Relaxed crystal structures

Sr2Nb2O5 (P4/mmm), relaxed in r2SCAN:
{"group": "P4/mmm", "cell": {"a": 5.742, "c": 7.791}, "sites": [["Sr", "2e", 0, 0.5, 0.5], ["Sr", "2f", 0, 0.5, 0], ["Nb", "2g", 0, 0, 0.2492], ["Nb", "2h", 0.5, 0.5, 0.1791], ["O", "1a", 0, 0, 0], ["O", "1b", 0, 0, 0.5], ["O", "8r", 0.2519, 0.2519, 0.2479]]}

Sr2Nb2O5 (P21), relaxed in r2SCAN:
{"group": "P2_1", "cell": {"a": 5.865, "b": 5.064, "c": 9.432, "beta": 81.25}, "sites": [["Nb", "2a", 0.8745, 0.917, 0.0028], ["Nb", "2a", 0.376, 0.9157, -0.0026], ["O", "2a", 0.8415, 0.5807, 0.1463], ["O", "2a", 0.903, 0.5825, 0.8658], ["O", "2a", 0.3372, 0.582, 0.1402], ["O", "2a", 0.4123, 0.5862, 0.8619], ["Sr", "2a", 1.0277, 0.3527, 0.3415], ["Sr", "2a", 0.5429, 0.7881, 0.3352], ["O", "2a", 0.7512, 0.0647, 0.4917]]}

Sr2Nb2O5 (I4/mmm), relaxed in r2SCAN:
{"group": "I4/mmm", "cell": {"a": 4.12, "c": 45.546}, "sites": [["Nb", "4c", 0, 0.5, 0], ["O", "2b", 0.5, 0.5, 0], ["Nb", "4e", 0, 0, 0.0445], ["O", "8g", 0, 0.5, 0.047], ["O", "4e", 0, 0, 0.0914], ["Sr", "4e", 0.5, 0.5, 0.0835], ["Sr", "4e", 0, 0, 0.1421], ["O", "4e", 0.5, 0.5, 0.1387], ["Nb", "4e", 0.5, 0.5, 0.1819], ["O", "8g", 0, 0.5, 0.1825], ["Sr", "4e", 0, 0, 0.2206], ["O", "4e", 0.5, 0.5, 0.2263]]}

Sr2Nb2O5 (P-1), relaxed in r2SCAN:
{"group": "P-1", "cell": {"a": 5.861, "b": 5.076, "c": 36.249, "alpha": 90.08, "beta": 99.12, "gamma": 89.99}, "sites": [["Sr", "2i", 0.2474, 0.2998, -0.0014], ["O", "2i", 0.0522, 0.5081, 0.0507], ["O", "2i", 0.5457, 0.5069, 0.0503], ["O", "2i", 0.2986, 0.0106, 0.0523], ["O", "2i", 0.8015, 0.013, 0.0517], ["Nb", "2i", 0.086, 0.8431, 0.088], ["Nb", "2i", 0.5839, 0.8441, 0.0871], ["Nb", "2i", 0.3365, 0.3442, 0.0884], ["Nb", "2i", 0.8344, 0.343, 0.0874], ["O", "2i", 0.1189, 0.5137, 0.1237], ["O", "2i", 0.6218, 0.5113, 0.1231], ["O", "2i", 0.3747, 0.0076, 0.1251], ["O", "2i", 0.8682, 0.0088, 0.1247], ["Sr", "2i", 0.1676, 0.2015, 0.1741], ["Sr", "2i", 0.6732, 0.8018, 0.1768], ["O", "2i", -0.0274, 0.995, 0.2262], ["O", "2i", 0.465, 0.9947, 0.2256], ["O", "2i", 0.2188, 0.4901, 0.2278], ["O", "2i", 0.7214, 0.4884, 0.227], ["Nb", "2i", 0.0065, 0.6592, 0.2633], ["Nb", "2i", 0.5034, 0.6573, 0.2623], ["Nb", "2i", 0.2566, 0.1584, 0.264], ["Nb", "2i", 0.754, 0.1601, 0.2628], ["O", "2i", 0.0382, 0.9882, 0.2991], ["O", "2i", 0.5394, 0.9857, 0.297], ["O", "2i", 0.2921, 0.4984, 0.3004], ["O", "2i", 0.792, 0.4987, 0.2991], ["Sr", "2i", 0.0729, 0.2754, 0.3516], ["Sr", "2i", 0.6118, 0.7281, 0.3538], ["O", "2i", 0.7116, 0.2359, 0.3695], ["Sr", "2i", 0.656, 0.2445, 0.4304], ["Sr", "2i", 0.2057, 0.7535, 0.4323], ["O", "2i", 0.2184, 0.2539, 0.4286], ["O", "2i", 0.6208, 0.7444, 0.4304], ["Sr", "2i", 0.2268, 0.2526, 0.5], ["O", "2i", 0.2023, 0.7525, 0.4976]]}

SrNb2O4 (P21/c), relaxed in r2SCAN:
{"group": "P2_1/c", "cell": {"a": 5.88, "b": 5.091, "c": 12.887, "beta": 103.28}, "sites": [["Sr", "4e", 0.2466, 0.1999, 0.4961], ["Nb", "4e", 0.126, 0.6578, 0.751], ["Nb", "4e", 0.3767, 0.1566, 0.7519], ["O", "4e", 0.0752, 0.5076, 0.1446], ["O", "4e", 0.175, 0.5124, 0.3526], ["O", "4e", 0.3223, 0.0104, 0.1492], ["O", "4e", 0.4315, 0.0064, 0.3567]]}

Sr2Nb2O5 (P4/mmm), relaxed in r2SCAN:
{"group": "P4/mmm", "cell": {"a": 4.109, "c": 45.776}, "sites": [["Nb", "1a", 0, 0, 0], ["O", "2f", 0, 0.5, 0], ["Nb", "4i", 0, 0.5, 0.0469], ["O", "2h", 0.5, 0.5, 0.0448], ["Nb", "2g", 0, 0, 0.0908], ["O", "4i", 0, 0.5, 0.0935], ["O", "2g", 0, 0, 0.1375], ["Sr", "2h", 0.5, 0.5, 0.13], ["Sr", "2g", 0, 0, 0.1882], ["O", "2h", 0.5, 0.5, 0.1848], ["Nb", "2h", 0.5, 0.5, 0.2278], ["O", "4i", 0, 0.5, 0.2283], ["Sr", "2g", 0, 0, 0.2665], ["O", "2h", 0.5, 0.5, 0.2718], ["O", "2g", 0, 0, 0.319], ["Sr", "2h", 0.5, 0.5, 0.3248], ["Nb", "2g", 0, 0, 0.3637], ["O", "4i", 0, 0.5, 0.3636], ["Sr", "2h", 0.5, 0.5, 0.4029], ["O", "2g", 0, 0, 0.4082], ["O", "2h", 0.5, 0.5, 0.4554], ["Sr", "2g", 0, 0, 0.4609], ["Nb", "1d", 0.5, 0.5, 0.5], ["O", "2e", 0, 0.5, 0.5]]}

Sr2Nb2O5 (I4/mmm), relaxed in r2SCAN:
{"group": "I4/mmm", "cell": {"a": 4.043, "c": 62.493}, "sites": [["Nb", "4c", 0, 0.5, 0], ["Nb", "4e", 0, 0, 0.0336], ["O", "8g", 0, 0.5, 0.035], ["O", "4e", 0, 0, 0.0678], ["Sr", "4e", 0.5, 0.5, 0.0628], ["Sr", "4e", 0, 0, 0.1053], ["O", "4e", 0.5, 0.5, 0.1026], ["Nb", "4e", 0.5, 0.5, 0.1349], ["O", "8g", 0, 0.5, 0.1355], ["Sr", "4e", 0, 0, 0.167], ["O", "4e", 0.5, 0.5, 0.1673], ["Nb", "4e", 0.5, 0.5, 0.1997], ["O", "8g", 0, 0.5, 0.1995], ["Sr", "4e", 0, 0, 0.2287], ["O", "4e", 0.5, 0.5, 0.2326]]}

Sr2Nb2O5 (Cmcm), relaxed in r2SCAN:
{"group": "Cmcm", "cell": {"a": 4.033, "b": 124.646, "c": 4.039}, "sites": [["Nb", "4c", 0, 0.0096, 0.75], ["Nb", "4c", 0.5, 0.0097, 0.25], ["Nb", "4c", 0, 0.0263, 0.25], ["O", "4c", 0, 0.027, 0.75], ["O", "4c", 0.5, 0.0271, 0.25], ["O", "4c", 0, 0.0435, 0.25], ["Sr", "4c", 0.5, 0.0411, 0.75], ["Sr", "4c", 0, 0.0623, 0.25], ["O", "4c", 0.5, 0.061, 0.75], ["Nb", "4c", 0.5, 0.0772, 0.75], ["O", "4c", 0, 0.0775, 0.75], ["O", "4c", 0.5, 0.0775, 0.25], ["Sr", "4c", 0, 0.0933, 0.25], ["O", "4c", 0.5, 0.0935, 0.75], ["Nb", "4c", 0.5, 0.1097, 0.75], ["O", "4c", 0, 0.1097, 0.75], ["O", "4c", 0.5, 0.1097, 0.25], ["Sr", "4c", 0, 0.1242, 0.25], ["O", "4c", 0.5, 0.1263, 0.75], ["Sr", "4c", 0.5, 0.1456, 0.75], ["O", "4c", 0, 0.1438, 0.25], ["Nb", "4c", 0, 0.1601, 0.25], ["O", "4c", 0, 0.1602, 0.75], ["O", "4c", 0.5, 0.1602, 0.25], ["Sr", "4c", 0.5, 0.1766, 0.75], ["O", "4c", 0, 0.1762, 0.25], ["Nb", "4c", 0, 0.1925, 0.25], ["O", "4c", 0, 0.1925, 0.75], ["O", "4c", 0.5, 0.1925, 0.25], ["Sr", "4c", 0.5, 0.2084, 0.75], ["O", "4c", 0, 0.2088, 0.25], ["Nb", "4c", 0, 0.2249, 0.25], ["O", "4c", 0, 0.2248, 0.75], ["O", "4c", 0.5, 0.2248, 0.25], ["Sr", "4c", 0.5, 0.2393, 0.75], ["O", "4c", 0, 0.2413, 0.25]]}

Sr2Nb2O5 (Cmcm), relaxed in r2SCAN:
{"group": "Cmcm", "cell": {"a": 4.112, "b": 90.754, "c": 4.102}, "sites": [["Nb", "4c", 0, 0.0116, 0.75], ["Nb", "4c", 0.5, 0.0119, 0.25], ["O", "4c", 0.5, 0.0135, 0.75], ["Nb", "4c", 0, 0.0342, 0.25], ["O", "4c", 0, 0.0355, 0.75], ["O", "4c", 0.5, 0.0355, 0.25], ["O", "4c", 0, 0.0577, 0.25], ["Sr", "4c", 0.5, 0.0537, 0.75], ["Sr", "4c", 0, 0.0831, 0.25], ["O", "4c", 0.5, 0.0815, 0.75], ["Nb", "4c", 0.5, 0.1032, 0.75], ["O", "4c", 0, 0.1034, 0.75], ["O", "4c", 0.5, 0.1034, 0.25], ["Sr", "4c", 0, 0.1228, 0.25], ["O", "4c", 0.5, 0.1252, 0.75], ["O", "4c", 0, 0.1489, 0.25], ["Sr", "4c", 0.5, 0.1524, 0.75], ["Nb", "4c", 0, 0.1716, 0.25], ["O", "4c", 0, 0.1717, 0.75], ["O", "4c", 0.5, 0.1717, 0.25], ["Sr", "4c", 0.5, 0.1938, 0.75], ["O", "4c", 0, 0.1937, 0.25], ["Nb", "4c", 0, 0.2158, 0.25], ["O", "4c", 0, 0.2156, 0.75], ["O", "4c", 0.5, 0.2156, 0.25], ["Sr", "4c", 0.5, 0.2352, 0.75], ["O", "4c", 0, 0.2382, 0.25]]}

Sr2Nb2O5 (Ibam), relaxed in r2SCAN:
{"group": "Ibam", "cell": {"a": 5.768, "b": 61.909, "c": 5.74}, "sites": [["Sr", "8j", 0.2389, 0.1233, 0], ["Sr", "8j", 0.239, 0.4197, 0], ["Sr", "8j", 0.24, 0.9787, 0], ["Sr", "8j", 0.2498, 0.6876, 0], ["Nb", "8g", 0, 0.2498, 0.25], ["Nb", "8j", 0.2491, 0.2817, 0], ["Nb", "8j", 0.249, 0.3481, 0], ["Nb", "8j", 0.2506, 0.0509, 0], ["O", "8g", 0, 0.052, 0.25], ["O", "8g", 0, 0.1525, 0.25], ["O", "8g", 0, 0.2144, 0.25], ["O", "8g", 0, 0.2849, 0.25], ["O", "8g", 0, 0.3504, 0.25], ["O", "8g", 0, 0.4503, 0.25], ["O", "8j", 0.2218, 0.8808, 0], ["O", "8j", 0.223, 0.5841, 0], ["O", "8j", 0.2337, 0.3172, 0], ["O", "8j", 0.2316, 0.0176, 0]]}
